Relaxed structures: P-3m1 Ba5Ta4O15(0001) on P63mc GaN(11-20)

2 cells of Ba5Ta4O15(0001) on 2 of GaN(11-20), with [11-20] along [1-100]; the film is strained by +3.6% and −4.6% in the plane and +0.9% along its normal. The learned potential PET-MAD placed the film on the substrate, for up to three pairs of terminations. DFT then relaxed up to 6 Å on each side of the interface, with the rest of the substrate held and the rest of the film rigid, and the same atoms of each slab alone.

The interface (20 Ba, 48 Ga, 48 N, 60 O and 16 Ta atoms), relaxed in r2SCAN+rVV10:
192
Lattice="0 5.512 0 -10.3655 0 0 0 0 56" pbc="T T F"
N -7.115 0.934 7.245
N -1.933 0.934 7.245
N -9.708 4.575 7.245
N -4.525 4.575 7.245
Ga -5.309 0.725 7.473
Ga -0.126 0.725 7.473
Ga -7.901 4.783 7.471
Ga -2.718 4.783 7.471
N -9.723 1.835 8.832
N -4.54 1.835 8.832
Ga -7.774 1.857 8.794
Ga -2.591 1.857 8.794
N -7.133 3.675 8.832
Ga -5.184 3.653 8.793
N -1.95 3.675 8.832
Ga -0.002 3.653 8.793
N -7.143 0.927 10.421
Ga -5.188 0.911 10.449
N -1.96 0.927 10.421
Ga -0.005 0.911 10.449
N -9.734 4.583 10.421
Ga -7.779 4.6 10.449
N -4.551 4.583 10.421
Ga -2.597 4.6 10.449
N -9.727 1.837 12.016
Ga -7.774 1.837 12.016
N -4.544 1.837 12.016
Ga -2.592 1.837 12.016
N -7.135 3.675 12.016
Ga -5.183 3.675 12.016
N -1.953 3.675 12.016
Ga 0 3.675 12.016
N -7.135 0.919 13.607
Ga -5.183 0.919 13.607
N -1.953 0.919 13.607
Ga 0 0.919 13.607
N -9.727 4.593 13.607
Ga -7.774 4.593 13.607
N -4.544 4.593 13.607
Ga -2.592 4.593 13.607
N -9.727 1.837 15.198
Ga -7.774 1.837 15.198
N -4.544 1.837 15.198
Ga -2.592 1.837 15.198
N -7.135 3.675 15.198
Ga -5.183 3.675 15.198
N -1.953 3.675 15.198
Ga 0 3.675 15.198
N -7.135 0.919 16.79
Ga -5.183 0.919 16.79
N -1.953 0.919 16.79
Ga 0 0.919 16.79
N -9.727 4.593 16.79
Ga -7.774 4.593 16.79
N -4.544 4.593 16.79
Ga -2.592 4.593 16.79
N -9.727 1.837 18.381
Ga -7.774 1.837 18.381
N -4.544 1.837 18.381
Ga -2.592 1.837 18.381
N -7.135 3.675 18.381
Ga -5.183 3.675 18.381
N -1.953 3.675 18.381
Ga 0 3.675 18.381
N -7.121 0.891 19.922
Ga -5.171 0.913 19.974
N -1.952 0.921 19.963
Ga -0.002 0.915 19.972
N -9.73 4.589 19.99
Ga -7.777 4.579 19.969
N -4.55 4.583 19.999
Ga -2.598 4.598 19.963
Ga -7.778 1.822 21.445
Ga -2.596 1.873 21.514
N -7.147 3.652 21.549
N -9.73 1.829 21.557
N -4.539 1.831 21.559
Ga -10.364 3.679 21.605
Ga -5.189 3.67 21.622
N -1.955 3.709 21.553
N -7.083 0.839 23.009
N -1.952 0.977 23.147
Ga -2.61 4.669 23.134
Ga -5.146 0.906 23.2
Ga -0.013 0.913 23.199
N -9.736 4.599 23.236
Ga -7.785 4.576 23.177
N -4.559 4.575 23.264
Ga -7.915 1.99 24.181
Ga -2.742 2.17 24.429
N -4.506 1.835 24.733
N -9.666 1.858 24.691
N -7.166 3.593 24.7
N -1.936 3.801 24.689
Ga -0.076 3.58 24.804
Ga -5.299 3.557 24.879
O -5.16 4.217 26.802
Ba -2.671 5.311 26.787
O -0.082 3.749 26.935
Ba -7.993 2.517 27.109
O -2.599 2.495 27.333
O -7.762 5.293 27.375
O -0.256 1.003 27.491
O -5.535 1.419 27.509
Ta -0.953 2.556 28.12
Ta -6.085 5.302 28.071
Ba -4.302 2.553 29.364
Ba -9.496 5.304 29.383
O -6.791 3.849 29.537
O -4.169 5.287 29.514
O -9.361 2.587 29.563
O -1.643 3.989 29.554
O -6.95 1.066 29.715
O -1.748 1.274 29.716
Ta -2.559 5.327 30.635
Ta -7.723 2.533 30.652
O -8.597 1.176 31.879
O -3.415 1.176 31.878
O -6.006 2.551 31.878
Ba -0.821 2.553 31.879
O -8.598 3.932 31.878
O -3.415 3.932 31.879
Ba -6.004 5.309 31.879
O -0.824 5.307 31.878
Ta -4.272 2.554 33.112
Ta -9.454 5.31 33.112
O -10.332 1.192 34.136
O -5.136 1.171 34.15
O -10.319 3.927 34.15
O -5.149 3.948 34.136
O -2.631 2.544 34.16
O -7.813 5.3 34.16
Ba -7.742 2.554 34.398
Ba -2.559 5.31 34.398
Ta -0.789 2.554 35.604
Ta -5.972 5.31 35.604
O -6.843 1.184 36.462
O -1.619 1.16 36.477
O -9.521 2.534 36.485
O -6.802 3.916 36.477
O -1.66 3.94 36.462
O -4.338 5.29 36.485
Ba -4.274 2.555 37.029
Ba -9.457 5.311 37.029
Ba -7.732 2.549 38.617
Ba -2.55 5.305 38.617
O -10.347 1.164 39.183
O -5.21 1.191 39.168
O -2.489 2.566 39.163
O -5.164 3.92 39.183
O -0.027 3.947 39.168
O -7.672 5.322 39.163
Ta -0.852 2.55 40.04
Ta -6.035 5.306 40.04
Ba -4.266 2.551 41.248
Ba -9.449 5.307 41.248
O -6.859 1.159 41.51
O -1.69 1.182 41.498
O -9.378 2.557 41.483
O -6.872 3.938 41.498
O -1.676 3.915 41.51
O -4.195 5.313 41.483
Ta -7.735 2.55 42.533
Ta -2.552 5.306 42.533
O -8.597 1.176 43.767
O -3.415 1.176 43.766
O -6.006 2.551 43.766
Ba -0.821 2.553 43.767
O -8.598 3.932 43.766
O -3.415 3.932 43.767
Ba -6.004 5.309 43.767
O -0.824 5.307 43.766
Ta -4.249 2.553 45.005
Ta -9.432 5.309 45.005
O -10.284 1.2 46.034
O -5.127 1.166 46.035
O -10.309 3.922 46.035
O -5.101 3.956 46.034
O -2.655 2.541 46.076
O -7.838 5.297 46.076
Ba -7.638 2.552 46.334
Ba -2.456 5.308 46.334
Ta -0.653 2.553 47.543
Ta -5.835 5.309 47.543
O -6.801 1.136 48.354
O -1.543 1.167 48.352
O -9.416 2.586 48.443
O -6.725 3.923 48.352
O -1.618 3.892 48.354
O -4.233 5.341 48.443
Ba -3.887 2.562 48.759
Ba -9.07 5.318 48.759

The strained slab of P-3m1 Ba5Ta4O15(0001) alone (20 Ba, 60 O and 16 Ta atoms), relaxed in r2SCAN+rVV10:
96
Lattice="0 5.512 0 -10.3655 0 0 0 0 35.84" pbc="T T F"
Ba -7.922 2.482 7.035
Ba -2.755 5.24 7.034
O -2.564 2.373 7.348
O -7.746 5.131 7.349
O -10.243 1.33 7.361
O -5.518 1.317 7.421
O -5.072 4.071 7.364
O -0.35 4.086 7.424
Ta -0.95 2.545 8.226
Ta -6.133 5.296 8.229
Ba -4.348 2.553 9.424
Ba -9.533 5.313 9.421
O -6.954 1.107 9.746
O -1.658 1.139 9.704
O -9.362 2.598 9.671
O -6.841 3.897 9.707
O -4.179 5.35 9.67
O -1.772 3.859 9.75
Ta -7.758 2.545 10.76
Ta -2.574 5.3 10.759
O -8.605 1.171 11.986
O -3.423 1.171 11.985
O -6.014 2.546 11.986
Ba -0.829 2.548 11.986
O -8.605 3.927 11.985
O -3.422 3.928 11.986
Ba -6.012 5.304 11.986
O -0.832 5.302 11.986
Ta -4.28 2.549 13.219
Ta -9.462 5.305 13.219
O -10.34 1.187 14.243
O -5.157 3.943 14.243
O -5.144 1.166 14.257
O -2.638 2.539 14.268
O -10.327 3.922 14.257
O -7.821 5.295 14.268
Ba -7.75 2.549 14.505
Ba -2.567 5.305 14.505
Ta -0.797 2.549 15.712
Ta -5.98 5.305 15.712
O -6.851 1.179 16.57
O -1.627 1.156 16.584
O -9.529 2.529 16.593
O -6.81 3.912 16.584
O -1.668 3.936 16.57
O -4.346 5.285 16.593
Ba -4.282 2.55 17.136
Ba -9.465 5.306 17.136
Ba -7.74 2.544 18.724
Ba -2.558 5.3 18.724
O -10.354 1.159 19.29
O -5.218 1.186 19.275
O -2.497 2.561 19.27
O -5.172 3.915 19.29
O -0.035 3.942 19.275
O -7.68 5.317 19.27
Ta -0.86 2.545 20.147
Ta -6.043 5.301 20.147
Ba -4.274 2.546 21.355
Ba -9.457 5.302 21.355
O -6.867 1.154 21.617
O -1.698 1.177 21.605
O -9.386 2.552 21.59
O -6.88 3.933 21.605
O -1.684 3.91 21.617
O -4.203 5.308 21.59
Ta -7.743 2.546 22.64
Ta -2.56 5.302 22.64
O -8.605 1.171 23.874
O -3.423 1.171 23.873
O -6.014 2.546 23.873
Ba -0.829 2.548 23.874
O -8.605 3.927 23.873
O -3.422 3.928 23.874
Ba -6.012 5.304 23.874
O -0.832 5.302 23.873
Ta -4.257 2.548 25.112
Ta -9.44 5.304 25.112
O -10.292 1.195 26.141
O -5.135 1.161 26.142
O -10.317 3.917 26.142
O -5.109 3.951 26.141
O -2.663 2.536 26.183
O -7.845 5.292 26.183
Ba -7.646 2.547 26.442
Ba -2.463 5.303 26.442
Ta -0.66 2.549 27.65
Ta -5.843 5.304 27.65
O -6.809 1.131 28.462
O -1.55 1.163 28.459
O -6.733 3.918 28.459
O -1.626 3.887 28.462
O -9.423 2.581 28.55
O -4.241 5.337 28.55
Ba -3.895 2.557 28.867
Ba -9.077 5.313 28.867
